Relaxed crystal structures

NiPdF4 (I-4m2), relaxed in r2SCAN+U:
{"group": "I-4m2", "cell": {"a": 4.17, "c": 9.424}, "sites": [["Ni", "2a", 0, 0, 0], ["Pd", "2c", 0, 0.5, 0.25], ["F", "4e", 0, 0, 0.2113], ["F", "4f", 0, 0.5, 0.0172]]}

BaNi2F6 (P4/mmm), relaxed in r2SCAN+U:
{"group": "P4/mmm", "cell": {"a": 5.667, "c": 4.077}, "sites": [["Ba", "1a", 0, 0, 0], ["Ni", "2e", 0, 0.5, 0.5], ["F", "2f", 0, 0.5, 0], ["F", "4k", 0.2329, 0.2329, 0.5]]}

KNiF3 (Pm-3m), relaxed in PBE0:
{"group": "Pm-3m", "cell": {"a": 4.026}, "sites": [["K", "1b", 0.5, 0.5, 0.5], ["Ni", "1a", 0, 0, 0], ["F", "3d", 0.5, 0, 0]]}
